Relaxed structures from a DFT study of an adlayer of PF3 on Ni-terminated δ-Ni2Si(100) (axes b < a < c)

They can include metastable forms and reference structures, such as a clean host or a free molecule. Learned potentials proposed many of the starting structures, and made any amorphous part.

A slab (F18Ni48P6Si24), relaxed in rev-vdW-DF2 with the first 32 atoms held:
96
Lattice="10.2355 0 0 -0.551 10.2207 0 0 0 22.5" pbc="T T F"
Ni 0.311 1.679 6
Ni 7.85 4.234 6
Ni 5.154 6.789 6
Ni 2.457 9.344 6
Ni 4.737 0.949 6.646
Ni 2.041 3.504 6.646
Ni 9.58 6.059 6.646
Ni 6.883 8.614 6.646
Si 9.008 0.055 6.872
Si 6.311 2.61 6.872
Si 3.615 5.165 6.872
Si 0.918 7.72 6.872
Si 2.542 1.332 7.232
Si -0.155 3.887 7.232
Si 7.384 6.443 7.232
Si 4.687 8.998 7.232
Ni 8.507 2.226 7.459
Ni 5.81 4.782 7.459
Ni 3.114 7.337 7.459
Ni 0.417 9.892 7.459
Ni 6.777 0.401 8.104
Ni 4.081 2.956 8.104
Ni 1.384 5.511 8.104
Ni 8.923 8.067 8.104
Ni 0.762 2.154 8.508
Ni 8.3 4.709 8.508
Ni 5.604 7.264 8.508
Ni 2.907 9.819 8.508
Ni 9.268 0.329 9.154
Ni 6.571 2.884 9.154
Ni 3.874 5.439 9.154
Ni 1.178 7.994 9.154
Si 5.012 1.233 9.296
Si 2.298 3.792 9.306
Si 9.837 6.334 9.328
Si 7.154 8.886 9.306
Si 8.731 2.486 9.732
Si 6.053 5.015 9.739
Si 3.357 7.574 9.788
Si 0.638 10.144 9.789
Ni 2.803 1.613 9.856
Ni 0.063 4.132 9.908
Ni 7.611 6.671 9.919
Ni 4.952 9.268 9.875
Ni 1.776 5.937 10.546
Ni 9.316 8.473 10.551
Ni 7.268 0.93 10.703
Ni 4.578 3.459 10.711
Ni 2.493 9.385 11.039
Ni 0.223 1.712 11.072
Ni 7.777 4.15 11.112
Ni 5.197 6.701 11.089
Ni 4.722 0.932 11.496
Ni 1.99 3.475 11.515
Ni 6.856 8.579 11.514
Ni 9.518 6.001 11.552
Si 2.462 1.284 12.087
Si 0.831 7.631 12.105
Si 4.655 8.943 12.13
Si -0.192 3.878 12.213
Si 3.547 5.067 12.159
Si 7.351 6.411 12.233
Ni 3.083 7.302 12.196
Ni 0.364 9.844 12.194
Si 8.36 10.209 12.189
Si 6.22 2.508 12.271
Ni 8.484 2.22 12.685
Ni 5.775 4.732 12.662
Ni 6.658 0.284 13.032
Ni 3.913 2.783 13.044
Ni 1.386 5.502 12.956
Ni 8.896 8.045 12.966
P 9.125 2.331 14.674
P 6.167 4.855 14.7
F 2.598 0.636 14.915
P 3.272 2.067 14.936
P 1.938 5.874 14.943
P 5.626 9.77 14.942
F 0.039 1.318 15.027
P 9.141 8.301 15.033
F 7.675 5.057 15.116
F 2.559 7.298 15.221
F 6.183 8.325 15.242
F 4.111 9.424 15.2
F 9.807 3.615 15.283
F 0.359 8.65 15.53
F 3.122 5.064 15.607
F 5.533 5.973 15.595
F 2.106 2.788 15.711
F 5.89 3.642 15.664
F 8.416 9.485 15.791
F 8.17 2.057 15.887
F 8.807 7.183 16.087
F 4.205 1.815 16.179
F 0.948 5.816 16.165
F 6.461 0.189 16.348

A slab (F18Ni48P6Si24), relaxed in rev-vdW-DF2 with the first 32 atoms held:
96
Lattice="10.2355 0 0 -0.551 10.2207 0 0 0 22.5" pbc="T T F"
Ni 0.311 1.679 6
Ni 7.85 4.234 6
Ni 5.154 6.789 6
Ni 2.457 9.344 6
Ni 4.737 0.949 6.646
Ni 2.041 3.504 6.646
Ni 9.58 6.059 6.646
Ni 6.883 8.614 6.646
Si 9.008 0.055 6.872
Si 6.311 2.61 6.872
Si 3.615 5.165 6.872
Si 0.918 7.72 6.872
Si 2.542 1.332 7.232
Si -0.155 3.887 7.232
Si 7.384 6.443 7.232
Si 4.687 8.998 7.232
Ni 8.507 2.226 7.459
Ni 5.81 4.782 7.459
Ni 3.114 7.337 7.459
Ni 0.417 9.892 7.459
Ni 6.777 0.401 8.104
Ni 4.081 2.956 8.104
Ni 1.384 5.511 8.104
Ni 8.923 8.067 8.104
Ni 0.762 2.154 8.508
Ni 8.3 4.709 8.508
Ni 5.604 7.264 8.508
Ni 2.907 9.819 8.508
Ni 9.268 0.329 9.154
Ni 6.571 2.884 9.154
Ni 3.874 5.439 9.154
Ni 1.178 7.994 9.154
Si 5.009 1.222 9.313
Si 2.316 3.789 9.305
Si 9.838 6.345 9.299
Si 7.14 8.889 9.323
Si 6.029 5.04 9.738
Si 3.356 7.572 9.736
Si 8.728 2.479 9.788
Si 0.661 10.129 9.789
Ni 2.807 1.602 9.879
Ni 0.107 4.166 9.861
Ni 7.603 6.685 9.902
Ni 4.914 9.227 9.917
Ni 7.173 0.809 10.549
Ni 9.315 8.49 10.542
Ni 4.561 3.484 10.709
Ni 1.886 6.017 10.714
Ni 0.346 1.72 11.039
Ni 7.758 4.266 11.075
Ni 5.071 6.715 11.11
Ni 2.503 9.258 11.087
Ni 4.716 0.904 11.523
Ni 2.021 3.484 11.508
Ni 9.538 6.031 11.507
Ni 6.826 8.552 11.545
Si 2.508 1.274 12.135
Si 9.996 3.847 12.097
Si 8.377 10.183 12.093
Ni 8.458 2.182 12.197
Si 6.215 2.543 12.19
Si 7.354 6.422 12.201
Si 0.855 7.626 12.164
Si 4.67 8.957 12.234
Ni 0.386 9.854 12.194
Si 3.508 5.059 12.295
Ni 5.769 4.774 12.665
Ni 3.088 7.288 12.673
Ni 8.92 8.043 12.947
Ni 6.775 0.378 12.964
Ni 3.958 2.823 13.045
Ni 1.216 5.355 13.047
P 6.279 5.075 14.662
P 3.231 7.654 14.716
F 0.061 3.114 14.887
P 0.723 4.551 14.941
P 7.056 0.8 15.005
P 3.571 2.022 14.962
P 9.315 8.43 14.964
F 4.255 0.613 15.192
F 7.585 4.353 15.155
F 6.631 6.516 15.201
F 2.098 1.548 15.258
F 4.588 8.151 15.337
F 2.292 8.762 15.307
F -0.24 9.82 15.259
F 8.519 1.153 15.465
F 6.385 2.114 15.585
F 5.312 4.698 15.842
F 2.959 6.536 15.794
F 0.097 7.56 15.79
F 9.913 5.167 15.937
F 1.833 4.219 16.01
F 8.191 8.494 16.064
F 6.121 10.084 16.206
F 3.875 2.61 16.386

A slab (F18Ni48P6Si24), relaxed in rev-vdW-DF2 with the first 32 atoms held:
96
Lattice="10.2355 0 0 -0.551 10.2207 0 0 0 22.5" pbc="T T F"
Ni 0.311 1.679 6
Ni 7.85 4.234 6
Ni 5.154 6.789 6
Ni 2.457 9.344 6
Ni 4.737 0.949 6.646
Ni 2.041 3.504 6.646
Ni 9.58 6.059 6.646
Ni 6.883 8.614 6.646
Si 9.008 0.055 6.872
Si 6.311 2.61 6.872
Si 3.615 5.165 6.872
Si 0.918 7.72 6.872
Si 2.542 1.332 7.232
Si -0.155 3.887 7.232
Si 7.384 6.443 7.232
Si 4.687 8.998 7.232
Ni 8.507 2.226 7.459
Ni 5.81 4.782 7.459
Ni 3.114 7.337 7.459
Ni 0.417 9.892 7.459
Ni 6.777 0.401 8.104
Ni 4.081 2.956 8.104
Ni 1.384 5.511 8.104
Ni 8.923 8.067 8.104
Ni 0.762 2.154 8.508
Ni 8.3 4.709 8.508
Ni 5.604 7.264 8.508
Ni 2.907 9.819 8.508
Ni 9.268 0.329 9.154
Ni 6.571 2.884 9.154
Ni 3.874 5.439 9.154
Ni 1.178 7.994 9.154
Si 5.007 1.225 9.306
Si 2.303 3.781 9.3
Si 9.849 6.341 9.307
Si 7.157 8.903 9.326
Si 8.752 2.474 9.735
Si 3.363 7.617 9.718
Si 6.04 5.027 9.793
Si 0.645 10.137 9.754
Ni 2.768 1.563 9.882
Ni 0.092 4.145 9.879
Ni 7.638 6.709 9.889
Ni 4.948 9.266 9.912
Ni 4.47 3.36 10.544
Ni 1.876 6.04 10.595
Ni 7.269 0.907 10.688
Ni 9.394 8.587 10.702
Ni 0.201 1.586 11.106
Ni 7.872 4.164 11.064
Ni 5.07 6.82 11.088
Ni 2.372 9.242 11.123
Ni 4.68 0.883 11.509
Ni 1.975 3.408 11.5
Ni 9.533 5.997 11.507
Ni 6.851 8.565 11.527
Si 10.03 3.79 12.15
Si 3.52 5.06 12.071
Si 2.509 1.269 12.164
Si 6.199 2.505 12.165
Ni 5.76 4.73 12.193
Si 7.327 6.379 12.163
Si 0.825 7.617 12.175
Si 4.589 8.931 12.183
Si 8.348 10.165 12.284
Ni 0.378 9.857 12.64
Ni 8.436 2.199 12.658
Ni 3.068 7.261 12.668
Ni 4.013 2.909 12.939
Ni 1.286 5.386 12.856
Ni 6.648 0.282 13.009
Ni 8.844 7.906 13.033
P 1.168 0.306 14.592
P 8.456 2.788 14.674
P 2.851 6.994 14.731
F 0.821 1.831 14.821
P 5.757 9.743 14.918
P 4.098 3.1 15.018
P 8.683 7.212 15.022
F 6.078 8.195 15.014
F 7.143 3.457 15.221
F 9.46 3.895 15.19
F 2.135 5.623 15.165
F 2.576 0.349 15.288
F 7.626 6.069 15.291
F 4.278 9.642 15.449
F 1.909 7.957 15.549
F 4.755 4.417 15.581
F -0.3 6.473 15.626
F 8.671 1.77 15.849
F 4.007 6.907 15.787
F -0.183 9.95 15.816
F 4.92 2.067 15.885
F 2.808 3.125 15.921
F 8.357 8.085 16.291
F 6.409 10.171 16.282

A slab (F21Ni48P7Si24), relaxed in rev-vdW-DF2 with the first 32 atoms held:
100
Lattice="10.2355 0 0 -0.551 10.2207 0 0 0 22.5" pbc="T T F"
Ni 0.311 1.679 6
Ni 7.85 4.234 6
Ni 5.154 6.789 6
Ni 2.457 9.344 6
Ni 4.737 0.949 6.646
Ni 2.041 3.504 6.646
Ni 9.58 6.059 6.646
Ni 6.883 8.614 6.646
Si 9.008 0.055 6.872
Si 6.311 2.61 6.872
Si 3.615 5.165 6.872
Si 0.918 7.72 6.872
Si 2.542 1.332 7.232
Si -0.155 3.887 7.232
Si 7.384 6.443 7.232
Si 4.687 8.998 7.232
Ni 8.507 2.226 7.459
Ni 5.81 4.782 7.459
Ni 3.114 7.337 7.459
Ni 0.417 9.892 7.459
Ni 6.777 0.401 8.104
Ni 4.081 2.956 8.104
Ni 1.384 5.511 8.104
Ni 8.923 8.067 8.104
Ni 0.762 2.154 8.508
Ni 8.3 4.709 8.508
Ni 5.604 7.264 8.508
Ni 2.907 9.819 8.508
Ni 9.268 0.329 9.154
Ni 6.571 2.884 9.154
Ni 3.874 5.439 9.154
Ni 1.178 7.994 9.154
Si 5.001 1.221 9.296
Si 2.307 3.789 9.309
Si 9.851 6.346 9.294
Si 7.144 8.898 9.305
Si 6.046 5.053 9.746
Si 3.342 7.582 9.74
Si 0.675 10.141 9.73
Si 8.748 2.458 9.788
Ni 2.79 1.597 9.891
Ni 0.096 4.157 9.879
Ni 7.64 6.722 9.869
Ni 4.904 9.228 9.899
Ni 7.171 0.789 10.563
Ni 4.535 3.459 10.62
Ni 1.861 6.032 10.713
Ni 9.419 8.591 10.678
Ni 7.809 4.251 11.041
Ni 0.358 1.595 11.08
Ni 5.071 6.74 11.1
Ni 2.369 9.231 11.128
Ni 4.672 0.864 11.499
Ni 1.981 3.468 11.515
Ni 9.538 6.027 11.489
Ni 6.815 8.574 11.514
Si 6.227 2.508 12.006
Si 7.311 6.387 12.108
Si 2.5 1.235 12.158
Ni 8.474 2.159 12.178
Si 10.018 3.84 12.15
Si 3.501 5.059 12.165
Si 0.837 7.632 12.233
Si 4.641 8.965 12.208
Si 8.358 10.159 12.188
Ni 5.76 4.743 12.541
Ni 3.097 7.277 12.675
Ni 0.375 9.857 12.692
Ni 4.011 2.817 12.941
Ni 6.702 0.407 13.011
Ni 8.821 7.918 12.973
Ni 1.198 5.429 13.062
P 6.459 4.538 14.486
F 7.476 3.345 14.569
P 1.081 0.013 14.743
P 3.378 7.549 14.723
F 6.412 7.991 14.761
F 1.668 2.955 14.854
P 3.247 3.142 14.863
P 7.977 8.096 14.898
P 0.517 5.212 15.111
F 7.439 5.587 15.146
P 6.605 0.701 15.183
F 3.32 4.675 15.233
F 3.707 9.016 15.185
F 2.464 0.495 15.336
F 9.641 4.123 15.334
F 0.171 1.111 15.395
F 8.102 9.609 15.372
F 5.388 1.613 15.562
F 4.487 6.804 15.551
F -0.243 6.46 15.668
F 5.699 4.238 15.836
F 2.22 7.321 15.769
F 0.319 9.1 15.824
F 7.69 1.486 16.014
F 3.421 2.651 16.348
F 5.77 9.845 16.305
F 8.042 7.577 16.385
F 1.267 4.925 16.475

A slab (F21Ni48P7Si24), relaxed in rev-vdW-DF2 with the first 32 atoms held:
100
Lattice="10.2355 0 0 -0.551 10.2207 0 0 0 22.5" pbc="T T F"
Ni 0.311 1.679 6
Ni 7.85 4.234 6
Ni 5.154 6.789 6
Ni 2.457 9.344 6
Ni 4.737 0.949 6.646
Ni 2.041 3.504 6.646
Ni 9.58 6.059 6.646
Ni 6.883 8.614 6.646
Si 9.008 0.055 6.872
Si 6.311 2.61 6.872
Si 3.615 5.165 6.872
Si 0.918 7.72 6.872
Si 2.542 1.332 7.232
Si -0.155 3.887 7.232
Si 7.384 6.443 7.232
Si 4.687 8.998 7.232
Ni 8.507 2.226 7.459
Ni 5.81 4.782 7.459
Ni 3.114 7.337 7.459
Ni 0.417 9.892 7.459
Ni 6.777 0.401 8.104
Ni 4.081 2.956 8.104
Ni 1.384 5.511 8.104
Ni 8.923 8.067 8.104
Ni 0.762 2.154 8.508
Ni 8.3 4.709 8.508
Ni 5.604 7.264 8.508
Ni 2.907 9.819 8.508
Ni 9.268 0.329 9.154
Ni 6.571 2.884 9.154
Ni 3.874 5.439 9.154
Ni 1.178 7.994 9.154
Si 5.007 1.225 9.306
Si 2.303 3.781 9.3
Si 9.849 6.342 9.307
Si 7.157 8.903 9.326
Si 8.752 2.473 9.736
Si 3.363 7.617 9.719
Si 6.04 5.028 9.793
Si 0.646 10.137 9.753
Ni 2.767 1.562 9.883
Ni 0.093 4.146 9.878
Ni 7.638 6.709 9.89
Ni 4.948 9.266 9.913
Ni 4.47 3.36 10.544
Ni 1.875 6.04 10.595
Ni 7.269 0.905 10.687
Ni 9.396 8.589 10.705
Ni 0.202 1.583 11.107
Ni 7.872 4.165 11.063
Ni 5.069 6.82 11.088
Ni 2.369 9.242 11.125
Ni 4.679 0.882 11.51
Ni 1.976 3.408 11.5
Ni 9.533 5.997 11.507
Ni 6.851 8.564 11.528
Si -0.205 3.789 12.146
Si 3.52 5.06 12.072
Si 2.509 1.268 12.166
Si 6.199 2.505 12.162
Ni 5.761 4.73 12.193
Si 7.328 6.379 12.166
Si 0.824 7.617 12.18
Si 4.589 8.93 12.185
Si 8.349 10.163 12.287
Ni 0.378 9.858 12.648
Ni 8.435 2.196 12.653
Ni 3.067 7.262 12.671
Ni 4.014 2.909 12.94
Ni 1.286 5.385 12.856
Ni 6.647 0.281 13.01
Ni 8.843 7.906 13.037
P 1.169 0.312 14.601
P 8.454 2.797 14.662
P 2.851 6.995 14.736
F 0.827 1.841 14.823
P 5.76 9.747 14.922
P 4.107 3.104 15.018
P 8.684 7.214 15.03
F 6.08 8.2 15.025
F 7.148 3.476 15.21
F 9.467 3.909 15.16
F 2.136 5.621 15.159
F 2.575 0.351 15.3
F 7.626 6.075 15.304
F 4.284 9.65 15.461
F 4.758 4.424 15.579
F -0.296 6.475 15.626
F 1.907 7.956 15.554
F 4.006 6.908 15.791
F -0.189 9.966 15.825
F 8.675 1.796 15.853
F 4.935 2.076 15.886
F 2.82 3.123 15.928
F 8.366 8.091 16.297
F 6.422 10.183 16.279
F 1.212 5.169 18.037
F 9.144 4.509 18.131
P 0.352 3.851 18.288
F 0.414 3.861 19.879

A slab (F21Ni48P7Si24), relaxed in rev-vdW-DF2 with the first 32 atoms held:
100
Lattice="10.2355 0 0 -0.551 10.2207 0 0 0 22.5" pbc="T T F"
Ni 0.311 1.679 6
Ni 7.85 4.234 6
Ni 5.154 6.789 6
Ni 2.457 9.344 6
Ni 4.737 0.949 6.646
Ni 2.041 3.504 6.646
Ni 9.58 6.059 6.646
Ni 6.883 8.614 6.646
Si 9.008 0.055 6.872
Si 6.311 2.61 6.872
Si 3.615 5.165 6.872
Si 0.918 7.72 6.872
Si 2.542 1.332 7.232
Si -0.155 3.887 7.232
Si 7.384 6.443 7.232
Si 4.687 8.998 7.232
Ni 8.507 2.226 7.459
Ni 5.81 4.782 7.459
Ni 3.114 7.337 7.459
Ni 0.417 9.892 7.459
Ni 6.777 0.401 8.104
Ni 4.081 2.956 8.104
Ni 1.384 5.511 8.104
Ni 8.923 8.067 8.104
Ni 0.762 2.154 8.508
Ni 8.3 4.709 8.508
Ni 5.604 7.264 8.508
Ni 2.907 9.819 8.508
Ni 9.268 0.329 9.154
Ni 6.571 2.884 9.154
Ni 3.874 5.439 9.154
Ni 1.178 7.994 9.154
Si 4.998 1.224 9.303
Si 2.314 3.79 9.317
Si 9.858 6.343 9.317
Si 7.137 8.903 9.294
Si 6.043 5.05 9.741
Si 3.348 7.571 9.745
Si 8.747 2.471 9.775
Ni 7.64 6.723 9.843
Si 0.664 10.132 9.761
Ni 2.792 1.597 9.891
Ni 0.109 4.159 9.887
Ni 4.896 9.23 9.899
Ni 7.16 0.812 10.558
Ni 9.376 8.553 10.649
Ni 4.54 3.474 10.662
Ni 1.893 6.01 10.73
Ni 7.833 4.282 11.01
Ni 0.355 1.643 11.057
Ni 5.055 6.693 11.134
Ni 2.398 9.233 11.105
Ni 4.667 0.867 11.512
Ni 2.027 3.472 11.527
Ni 9.538 6.029 11.527
Ni 6.781 8.604 11.504
Si 6.21 2.502 12.029
Si 7.282 6.443 12.054
Si 8.329 10.197 12.13
Si 2.49 1.254 12.159
Ni 8.469 2.198 12.154
Si -0.164 3.841 12.159
Si 0.822 7.596 12.21
Si 4.631 8.97 12.218
Si 3.542 5.038 12.3
Ni 0.341 9.826 12.508
Ni 5.835 4.713 12.591
Ni 3.079 7.294 12.668
Ni 6.723 0.429 13.035
Ni 4.011 2.799 13.011
Ni 8.754 8.005 12.993
Ni 1.282 5.386 13.093
P 6.94 4.587 14.349
F 7.897 3.338 14.493
F 8.213 5.54 14.501
P 0.473 10.019 14.551
P 3.411 7.511 14.709
F 6.37 7.684 14.881
P 7.925 7.954 14.974
P 6.808 0.931 15.146
P 3.575 2.709 15.079
F 1.943 10.215 15.072
F 0.299 1.01 15.222
P 0.808 5.172 15.158
F 4.133 8.795 15.246
F 2.016 2.771 15.316
F 4.262 6.419 15.445
F 6.011 2.258 15.52
F -0.141 4.016 15.647
F 0.114 8.955 15.661
F 7.889 9.346 15.712
F 6.476 4.757 15.837
F 0.024 6.37 15.787
F 2.24 7.583 15.755
F 8.113 1.412 15.883
F 4.026 3.908 15.981
F 3.823 1.595 16.167
F 6.216 0.087 16.333
F 1.858 5.076 16.328
F 8.102 7.171 16.333

A slab (F21Ni48P7Si24), relaxed in rev-vdW-DF2 with the first 32 atoms held:
100
Lattice="10.2355 0 0 -0.551 10.2207 0 0 0 22.5" pbc="T T F"
Ni 0.311 1.679 6
Ni 7.85 4.234 6
Ni 5.154 6.789 6
Ni 2.457 9.344 6
Ni 4.737 0.949 6.646
Ni 2.041 3.504 6.646
Ni 9.58 6.059 6.646
Ni 6.883 8.614 6.646
Si 9.008 0.055 6.872
Si 6.311 2.61 6.872
Si 3.615 5.165 6.872
Si 0.918 7.72 6.872
Si 2.542 1.332 7.232
Si -0.155 3.887 7.232
Si 7.384 6.443 7.232
Si 4.687 8.998 7.232
Ni 8.507 2.226 7.459
Ni 5.81 4.782 7.459
Ni 3.114 7.337 7.459
Ni 0.417 9.892 7.459
Ni 6.777 0.401 8.104
Ni 4.081 2.956 8.104
Ni 1.384 5.511 8.104
Ni 8.923 8.067 8.104
Ni 0.762 2.154 8.508
Ni 8.3 4.709 8.508
Ni 5.604 7.264 8.508
Ni 2.907 9.819 8.508
Ni 9.268 0.329 9.154
Ni 6.571 2.884 9.154
Ni 3.874 5.439 9.154
Ni 1.178 7.994 9.154
Si 5.007 1.226 9.318
Si 2.313 3.786 9.285
Si 9.844 6.348 9.273
Si 7.14 8.901 9.308
Si 6.049 5.052 9.726
Si 3.347 7.575 9.742
Si 0.678 10.139 9.736
Si 8.732 2.461 9.799
Ni 0.098 4.157 9.849
Ni 2.801 1.598 9.883
Ni 7.625 6.717 9.882
Ni 4.896 9.231 9.908
Ni 7.155 0.801 10.574
Ni 9.398 8.581 10.641
Ni 4.581 3.464 10.664
Ni 1.864 6.014 10.697
Ni 0.341 1.597 11.073
Ni 7.754 4.234 11.089
Ni 5.052 6.685 11.134
Ni 2.386 9.226 11.122
Ni 9.512 6.012 11.45
Ni 4.681 0.879 11.531
Ni 1.994 3.46 11.476
Ni 6.78 8.556 11.504
Si 2.498 1.234 12.135
Si 10.002 3.79 12.083
Si 7.271 6.368 12.138
Ni 8.454 2.145 12.214
Si 6.22 2.505 12.15
Si 3.517 5.045 12.18
Si 0.804 7.606 12.19
Si 4.614 8.944 12.219
Si 8.341 10.156 12.163
Ni 0.359 9.848 12.63
Ni 5.765 4.733 12.709
Ni 3.044 7.257 12.666
Ni 8.791 7.945 12.912
Ni 6.715 0.341 13.026
Ni 3.978 2.847 12.979
Ni 1.184 5.354 13.003
F 1.574 2.521 14.62
F 8.884 5.45 14.55
P 3.41 7.364 14.709
P 0.65 9.981 14.697
P 6.226 4.527 14.765
P 0.146 5.04 14.835
P 3.061 2.98 14.87
F 7.375 3.474 14.921
P 8.109 8.027 14.878
F 6.55 7.85 14.97
F 2.676 0.064 15.166
P 6.659 0.609 15.177
F 4.489 6.396 15.323
F 4.002 8.698 15.287
F 9.996 3.672 15.518
F 2.721 4.4 15.512
F 8.215 9.462 15.531
F 5.431 1.501 15.563
F 0.476 8.673 15.57
F 0.454 0.719 15.687
F 5.227 3.926 15.844
F 6.793 5.554 15.811
F 7.796 1.411 15.909
F 2.368 7.137 15.852
F 0.354 5.81 16.185
F 8.498 7.302 16.216
F 3.232 2.277 16.265
F 5.883 9.808 16.36

A slab (F24Ni48P8Si24), relaxed in rev-vdW-DF2 with the first 32 atoms held:
104
Lattice="10.2355 0 0 -0.551 10.2207 0 0 0 22.5" pbc="T T F"
Ni 0.311 1.679 6
Ni 7.85 4.234 6
Ni 5.154 6.789 6
Ni 2.457 9.344 6
Ni 4.737 0.949 6.646
Ni 2.041 3.504 6.646
Ni 9.58 6.059 6.646
Ni 6.883 8.614 6.646
Si 9.008 0.055 6.872
Si 6.311 2.61 6.872
Si 3.615 5.165 6.872
Si 0.918 7.72 6.872
Si 2.542 1.332 7.232
Si -0.155 3.887 7.232
Si 7.384 6.443 7.232
Si 4.687 8.998 7.232
Ni 8.507 2.226 7.459
Ni 5.81 4.782 7.459
Ni 3.114 7.337 7.459
Ni 0.417 9.892 7.459
Ni 6.777 0.401 8.104
Ni 4.081 2.956 8.104
Ni 1.384 5.511 8.104
Ni 8.923 8.067 8.104
Ni 0.762 2.154 8.508
Ni 8.3 4.709 8.508
Ni 5.604 7.264 8.508
Ni 2.907 9.819 8.508
Ni 9.268 0.329 9.154
Ni 6.571 2.884 9.154
Ni 3.874 5.439 9.154
Ni 1.178 7.994 9.154
Si 5.001 1.239 9.322
Si 2.303 3.784 9.268
Si 9.843 6.349 9.322
Si 7.146 8.894 9.268
Si 8.757 2.484 9.741
Si 3.364 7.594 9.741
Si 6.055 5.027 9.753
Si 0.662 10.137 9.753
Ni 2.788 1.598 9.883
Ni 0.089 4.166 9.87
Ni 7.63 6.708 9.882
Ni 4.931 9.276 9.87
Ni 7.248 0.904 10.642
Ni 1.855 6.015 10.642
Ni 4.548 3.437 10.687
Ni 9.391 8.548 10.687
Ni 0.273 1.613 11.064
Ni 7.832 4.181 11.057
Ni 5.115 6.723 11.064
Ni 2.439 9.292 11.057
Ni 4.657 0.95 11.55
Ni 1.968 3.481 11.459
Ni 9.499 6.06 11.549
Ni 6.81 8.592 11.459
Si 6.228 2.503 12.11
Si 10.018 3.881 12.133
Si 3.543 5.082 12.092
Si 0.834 7.613 12.11
Si 4.625 8.991 12.133
Si 8.386 10.193 12.092
Si 2.457 1.358 12.159
Si 7.299 6.468 12.159
Ni 5.8 4.721 12.533
Ni 0.407 9.832 12.533
Ni 8.496 2.201 12.573
Ni 3.103 7.311 12.573
Ni 6.742 0.265 12.979
Ni 1.349 5.375 12.979
Ni 3.808 2.988 13.147
Ni 8.651 8.098 13.147
P 6.61 4.619 14.442
P 1.217 9.729 14.442
P 9.275 2.009 14.505
F 8.161 4.9 14.513
P 3.882 7.12 14.505
F 2.768 10.01 14.514
F 0.591 2.316 14.606
F 5.433 7.426 14.605
F 5.107 1.482 14.918
F -0.286 6.593 14.917
P 6.238 0.377 15.028
P 0.844 5.487 15.028
F 9.293 0.537 15.078
F 6.678 3.228 15.148
F 3.9 5.647 15.078
F 1.285 8.339 15.148
P 3.456 2.967 15.47
P 8.298 8.076 15.471
F 1.373 0.282 15.743
F 6.215 5.392 15.743
F 8.889 2.64 15.883
F -0.011 4.543 15.936
F 3.496 7.751 15.883
F 4.832 9.653 15.936
F 2.243 3.753 16.106
F 7.085 8.863 16.106
F 7.009 1.036 16.234
F 1.615 6.147 16.233
F 3.2 1.684 16.345
F 8.043 6.793 16.346
F 4.543 3.573 16.438
F 9.386 8.683 16.439

A slab (F24Ni48P8Si24), relaxed in rev-vdW-DF2 with the first 32 atoms held:
104
Lattice="10.2355 0 0 -0.551 10.2207 0 0 0 22.5" pbc="T T F"
Ni 0.311 1.679 6
Ni 7.85 4.234 6
Ni 5.154 6.789 6
Ni 2.457 9.344 6
Ni 4.737 0.949 6.646
Ni 2.041 3.504 6.646
Ni 9.58 6.059 6.646
Ni 6.883 8.614 6.646
Si 9.008 0.055 6.872
Si 6.311 2.61 6.872
Si 3.615 5.165 6.872
Si 0.918 7.72 6.872
Si 2.542 1.332 7.232
Si -0.155 3.887 7.232
Si 7.384 6.443 7.232
Si 4.687 8.998 7.232
Ni 8.507 2.226 7.459
Ni 5.81 4.782 7.459
Ni 3.114 7.337 7.459
Ni 0.417 9.892 7.459
Ni 6.777 0.401 8.104
Ni 4.081 2.956 8.104
Ni 1.384 5.511 8.104
Ni 8.923 8.067 8.104
Ni 0.762 2.154 8.508
Ni 8.3 4.709 8.508
Ni 5.604 7.264 8.508
Ni 2.907 9.819 8.508
Ni 9.268 0.329 9.154
Ni 6.571 2.884 9.154
Ni 3.874 5.439 9.154
Ni 1.178 7.994 9.154
Si 4.998 1.232 9.293
Si 2.307 3.795 9.336
Si 9.85 6.347 9.327
Si 7.144 8.897 9.28
Si 8.771 2.493 9.742
Si 0.665 10.139 9.745
Si 6.052 5.031 9.753
Si 3.353 7.58 9.75
Ni 2.783 1.603 9.89
Ni 0.098 4.166 9.91
Ni 7.634 6.711 9.875
Ni 4.921 9.26 9.867
Ni 7.271 0.905 10.57
Ni 4.531 3.453 10.663
Ni 1.859 6.003 10.7
Ni 9.395 8.562 10.675
Ni 0.286 1.61 11.06
Ni 7.828 4.185 11.054
Ni 5.092 6.704 11.075
Ni 2.399 9.25 11.081
Ni 4.648 0.9 11.494
Ni 9.498 6.06 11.55
Ni 6.795 8.579 11.473
Ni 1.967 3.471 11.556
Si 6.227 2.492 12.063
Si 7.288 6.429 12.135
Si 4.6 8.971 12.141
Si 8.357 10.195 12.11
Si 2.462 1.293 12.16
Si -0.21 3.916 12.19
Si 3.502 5.039 12.198
Si 0.815 7.608 12.168
Ni 8.501 2.206 12.545
Ni 5.78 4.703 12.545
Ni 3.092 7.283 12.601
Ni 0.379 9.829 12.576
Ni 6.677 0.33 12.848
Ni 3.987 2.819 13.04
Ni 1.266 5.458 13.131
Ni 8.723 8.041 13.06
F 0.599 2.076 14.508
P 9.262 2.144 14.501
P 6.573 4.491 14.47
F 8.078 4.939 14.503
P 3.954 7.135 14.501
F 5.527 7.234 14.467
P 1.057 9.599 14.534
F 2.61 9.842 14.681
P 4.035 2.342 15.107
F 6.759 3.021 15.062
P 8.073 8.238 15.086
F 3.894 5.715 15.191
F 1.034 8.155 15.166
P 1.064 5.381 15.294
F 6.819 9.201 15.26
F 8.934 0.891 15.388
F 5.026 1.167 15.509
F 9.165 3.149 15.71
F 6.169 5.104 15.85
F 3.778 7.991 15.805
F 1.161 0.086 15.854
F 2.777 1.841 15.887
F 9.892 5.697 15.919
F 1.374 4.006 15.99
F 7.548 7.049 15.957
F 4.447 3.365 16.235
F 8.945 8.821 16.262
F 1.846 6.236 16.37
F 5.759 9.444 18.043
P 6.647 0.761 18.293
F 5.164 1.25 18.611
F 7.151 0.624 19.796
